Relaxed structures: P-3m1 MgBr2(0001) on Cmc21 Ag2GeS3(010)

6 cells of MgBr2(0001) on 1 of Ag2GeS3(010), with [1-100] along [001]; the film is strained by +2.1% and −2.9% in the plane and +0.8% along its normal. The learned potential PET-MAD placed the film on the substrate, for up to three pairs of terminations. DFT then relaxed up to 6 Å on each side of the interface, with the rest of the substrate held and the rest of the film rigid, and the same atoms of each slab alone.

The interface (28 Ag, 36 Br, 14 Ge, 18 Mg and 42 S atoms), relaxed in r2SCAN+rVV10:
138
Lattice="6.4303 0 0 0 11.7096 0 0 0 56" pbc="T T F"
S 1.327 0.003 7.498
S 0.581 4.074 7.767
S 0.574 7.641 7.769
Ge 3.257 0.003 8.364
Ag 2.877 3.694 8.474
Ag 2.874 8.009 8.47
S 4.384 1.795 8.74
S 4.378 9.916 8.737
Ge 0.153 5.856 8.91
Ag 0.551 1.867 9.063
S 4.197 5.855 9.117
Ag 0.548 9.848 9.063
Ag 3.241 1.854 11.008
Ag 3.248 9.854 11.011
S 1.04 5.859 11.061
Ge 3.373 5.855 11.236
S 0.777 1.86 11.543
S 0.781 9.85 11.543
S 3.93 4.009 12.253
S 3.93 7.701 12.253
Ge 0.181 0 12.493
S 4.275 0 12.625
Ag 6.422 4.053 12.576
Ag 6.422 7.657 12.576
S 1.06 0 14.601
Ge 3.397 0 14.734
Ag 3.207 4.053 14.65
Ag 3.207 7.657 14.65
S 0.715 4.009 14.973
S 0.715 7.701 14.973
S 3.93 1.846 15.751
S 3.93 9.864 15.751
Ge 0.181 5.855 15.99
Ag 6.422 1.802 16.073
S 4.275 5.855 16.123
Ag 6.422 9.908 16.073
Ag 3.207 1.802 18.148
S 1.06 5.855 18.099
Ag 3.207 9.908 18.148
Ge 3.397 5.855 18.231
S 0.715 1.846 18.471
S 0.715 9.864 18.471
S 3.93 4.009 19.248
S 3.93 7.701 19.248
Ge 0.181 0 19.488
S 4.275 0 19.62
Ag 6.422 4.053 19.571
Ag 6.422 7.657 19.571
S 1.06 0 21.596
Ag 3.207 4.053 21.645
Ag 3.207 7.657 21.645
Ge 3.397 0 21.729
S 0.715 4.009 21.968
S 0.715 7.701 21.968
S 3.93 1.846 22.746
S 3.93 9.864 22.746
Ge 0.181 5.855 22.985
Ag 6.422 1.802 23.068
S 4.275 5.855 23.118
Ag 6.422 9.908 23.068
Ag 3.207 1.802 25.143
S 1.06 5.855 25.093
Ag 3.207 9.908 25.143
Ge 3.397 5.855 25.226
S 0.699 1.838 25.483
S 0.699 9.868 25.482
S 4.044 3.989 26.132
S 4.036 7.72 26.137
Ge 0.143 11.707 26.512
S 4.236 -0.001 26.664
Ag 0.08 3.977 26.777
Ag 0.074 7.726 26.767
Ag 3.723 3.875 28.571
Ag 3.72 7.815 28.579
S 0.964 11.704 28.629
Ge 3.354 11.705 28.799
S 1.14 4.048 29.069
S 1.136 7.647 29.059
Ge 6.41 5.847 29.32
Ag 6.105 2.11 29.392
Ag 6.104 9.586 29.387
S 3.752 1.788 29.943
S 3.752 9.91 29.94
S 4.419 5.845 30.02
Br 0.351 1.934 32.899
Br 3.562 3.881 32.929
Br 0.376 5.844 32.92
Br 3.562 7.808 32.931
Br 0.349 9.753 32.898
Br 3.563 11.699 32.999
Mg 4.623 1.942 34.442
Mg 1.422 3.884 34.435
Mg 4.617 5.844 34.405
Mg 1.421 7.804 34.435
Mg 4.623 9.747 34.443
Mg 1.41 11.698 34.452
Br 5.691 3.897 35.925
Br 2.477 5.844 35.937
Br 5.689 7.789 35.925
Br 2.461 1.951 35.957
Br 2.461 9.736 35.958
Br 5.696 11.699 35.952
Br 0.23 1.936 39.202
Br 3.445 3.888 39.202
Br 0.23 5.839 39.202
Br 3.445 7.791 39.202
Br 0.23 9.742 39.202
Br 3.445 11.694 39.202
Mg 4.509 1.937 40.707
Mg 1.294 3.889 40.707
Mg 4.509 5.84 40.707
Mg 1.294 7.792 40.707
Mg 4.509 9.743 40.707
Mg 1.294 11.695 40.707
Br 2.358 1.936 42.212
Br 5.573 3.887 42.212
Br 2.358 5.839 42.212
Br 5.573 7.791 42.212
Br 2.358 9.742 42.212
Br 5.573 11.694 42.212
Br 0.17 1.931 45.502
Br 3.385 3.882 45.502
Br 0.17 5.834 45.502
Br 3.385 7.785 45.502
Br 0.17 9.737 45.502
Br 3.385 11.689 45.502
Mg 4.445 1.931 47.006
Mg 1.23 3.883 47.006
Mg 4.445 5.835 47.006
Mg 1.23 7.786 47.006
Mg 4.445 9.738 47.006
Mg 1.23 11.689 47.006
Br 2.292 1.931 48.519
Br 5.507 3.883 48.519
Br 2.292 5.834 48.519
Br 5.507 7.786 48.519
Br 2.292 9.738 48.519
Br 5.507 11.689 48.519

The strained slab of P-3m1 MgBr2(0001) alone (36 Br and 18 Mg atoms), relaxed in r2SCAN+rVV10:
54
Lattice="6.4303 0 0 0 11.7096 0 0 0 28.8" pbc="T T F"
Br 0.364 1.931 6.602
Br 3.579 3.882 6.603
Br 0.365 5.835 6.603
Br 3.58 7.786 6.604
Br 0.365 9.737 6.602
Br 3.579 11.689 6.602
Mg 4.638 1.933 8.113
Mg 1.423 3.885 8.113
Mg 4.638 5.837 8.112
Mg 1.423 7.789 8.113
Mg 4.639 9.742 8.113
Mg 1.422 11.692 8.112
Br 2.483 1.93 9.615
Br 5.697 3.882 9.616
Br 2.484 5.835 9.616
Br 5.697 7.786 9.616
Br 2.484 9.738 9.616
Br 5.699 11.69 9.617
Br 0.213 1.931 12.881
Br 3.429 3.883 12.881
Br 0.213 5.834 12.881
Br 3.429 7.786 12.881
Br 0.213 9.738 12.881
Br 3.429 11.689 12.881
Mg 4.493 1.932 14.386
Mg 1.278 3.884 14.386
Mg 4.493 5.835 14.386
Mg 1.278 7.787 14.386
Mg 4.493 9.738 14.386
Mg 1.278 11.69 14.386
Br 2.342 1.931 15.891
Br 5.557 3.882 15.891
Br 2.342 5.834 15.891
Br 5.557 7.786 15.891
Br 2.342 9.737 15.891
Br 5.557 11.689 15.891
Br 0.154 1.926 19.181
Br 3.369 3.877 19.181
Br 0.154 5.829 19.181
Br 3.369 7.78 19.181
Br 0.154 9.732 19.181
Br 3.369 11.684 19.181
Mg 4.429 1.927 20.685
Mg 1.214 3.878 20.685
Mg 4.429 5.83 20.685
Mg 1.214 7.781 20.685
Mg 4.429 9.733 20.685
Mg 1.214 11.684 20.685
Br 2.276 1.926 22.198
Br 5.491 3.878 22.198
Br 2.276 5.829 22.198
Br 5.491 7.781 22.198
Br 2.276 9.733 22.198
Br 5.491 11.684 22.198
